Relaxed point defects in Ba3Sc2HfO8 (P4/mmm)

Each is one defect in a periodic cell, named by the atoms that it adds and removes. Nearby atoms may have rearranged, and its site needn't be the most stable one. Unless it was free, the lattice is the bulk crystal's, which may come from another functional.

One interstitial He atom (Ba15HeHf5O40Sc10), relaxed in r2SCAN with the lattice free:
71
Lattice="8.3085 -4.1542 0 12.4627 4.1542 0 16.617 -8.3085 12.445" pbc="T T T"
O 10.386 -4.139 1.841
O 4.154 -2.059 1.813
O 8.31 -2.059 1.841
O 12.466 -2.063 1.841
O 16.622 -2.063 1.813
O 6.234 0.016 1.803
O 10.39 0.017 1.841
O 14.54 0.014 1.813
O 18.699 0.019 1.813
O 12.465 2.093 1.803
Sc 6.234 -2.061 2.162
Sc 10.388 -2.061 2.191
Sc 14.542 -2.061 2.162
Sc 18.697 -2.061 2.162
Sc 14.542 2.094 2.162
Ba 8.308 -4.138 4.047
Ba 12.465 -4.141 4.047
Ba 16.62 -4.136 4.047
Ba 20.776 -4.138 4.047
Ba 16.619 0.016 4.048
O 14.533 -6.212 4.128
O 10.388 -2.061 4.142
O 14.552 -2.065 4.128
O 18.7 -2.052 4.128
O 22.847 -2.07 4.128
O 12.463 -6.216 6.215
Hf 14.541 -6.215 6.215
O 16.617 -6.216 6.215
Hf 18.697 -6.215 6.215
O 20.776 -6.214 6.215
Hf 22.852 -6.216 6.215
O 10.389 -4.14 6.215
O 14.542 -4.138 6.215
O 18.695 -4.136 6.215
O 22.852 -4.14 6.215
O 27.004 -4.136 6.215
O 16.621 -2.06 6.215
Hf 18.697 -2.06 6.215
O 20.774 -2.061 6.215
Hf 22.85 -2.062 6.215
O 14.533 -6.212 8.302
O 18.697 -6.215 8.288
O 22.86 -6.219 8.302
O 27.009 -6.206 8.302
O 22.847 -2.07 8.302
Ba 16.617 -8.292 8.383
Ba 20.774 -8.295 8.383
Ba 16.62 -4.136 8.383
Ba 20.776 -4.138 8.383
Ba 24.928 -4.138 8.382
Sc 18.697 -6.215 10.239
Sc 22.851 -10.369 10.268
Sc 22.851 -6.216 10.268
Sc 27.005 -6.216 10.268
Sc 31.159 -6.215 10.268
O 20.771 -10.367 10.617
O 24.927 -10.367 10.589
O 18.694 -8.294 10.589
O 22.851 -8.292 10.627
O 27.007 -8.291 10.589
O 31.157 -8.295 10.617
O 20.775 -6.217 10.589
O 24.93 -6.217 10.617
O 29.082 -6.215 10.627
O 27.007 -4.136 10.617
Ba 24.925 -12.448 12.438
He 27.005 -10.369 12.438
Ba 20.775 -8.296 12.438
Ba 24.927 -8.289 12.438
Ba 29.085 -8.291 12.438
Ba 33.236 -8.292 12.438
